Relaxed crystal structures

NaLaS2 (R3m), relaxed in r2SCAN+rVV10:
{"group": "R3m", "cell": {"a": 4.158, "c": 20.918}, "sites": [["Na", "3a", 0, 0, 0.17], ["La", "3a", 0, 0, -0.003], ["S", "3a", 0, 0, 0.4068], ["S", "3a", 0, 0, 0.5865]]}

KLaS2 (P-3m1), relaxed in r2SCAN+rVV10:
{"group": "P-3m1", "cell": {"a": 4.217, "c": 7.583}, "sites": [["La", "1a", 0, 0, 0], ["K", "1b", 0, 0, 0.5], ["S", "2d", "1/3", "2/3", 0.2095]]}
